Relaxed surfaces of Sr2Zn2Cu (Cmcm)

Miller indices refer to the conventional cell with roughly a = 4.3 Å, b = 26.9 Å, c = 4.5 Å. A slab's termination, or an adsorbate's site, needn't be the most stable one. Unless it was free, the lattice is the bulk crystal's, which may come from another functional.

A (010) slab with OH added as an adsorbate (Cu4HOSr8Zn8), relaxed in RPBE with the first 14 atoms held:
22
Lattice="4.5136 4.5415 0 -4.5136 4.5415 0 0 0 26.627" pbc="T T F"
Sr 0 1.135 6.486
Sr 0 5.677 6.486
Zn -2.257 3.406 7.612
Zn 2.257 3.406 7.612
Cu -2.257 5.677 8.794
Cu 2.257 5.677 8.794
Sr 0 3.406 10.113
Sr 0 7.948 10.113
Zn -2.257 5.677 11.368
Zn 2.257 5.677 11.368
Zn -2.257 3.406 12.759
Zn 2.257 3.406 12.759
Sr 0 1.135 14.014
Sr 0 5.677 14.014
Cu -2.256 3.407 15.353
Cu 2.257 3.405 15.353
Zn 2.06 5.677 16.446
Zn -2.065 5.677 16.451
Sr -0.003 3.139 17.771
Sr -0.003 8.214 17.771
O -0.05 1.135 19.15
H -0.216 1.135 20.106

A (010) slab with OH added as an adsorbate (Cu4HOSr8Zn8), relaxed in RPBE with the first 14 atoms held:
22
Lattice="4.5136 4.5415 0 -4.5136 4.5415 0 0 0 26.627" pbc="T T F"
Sr 0 1.135 6.486
Sr 0 5.677 6.486
Zn -2.257 3.406 7.612
Zn 2.257 3.406 7.612
Cu -2.257 5.677 8.794
Cu 2.257 5.677 8.794
Sr 0 3.406 10.113
Sr 0 7.948 10.113
Zn -2.257 5.677 11.368
Zn 2.257 5.677 11.368
Zn -2.257 3.406 12.759
Zn 2.257 3.406 12.759
Sr 0 1.135 14.014
Sr 0 5.677 14.014
Cu -2.261 3.406 15.311
Cu 2.255 3.406 15.313
Zn -2.257 5.613 16.43
Zn 2.256 5.741 16.43
Sr 0.265 3.406 17.818
Sr -0.273 7.948 17.819
O 2.252 3.406 19.229
H 2.254 3.406 20.198
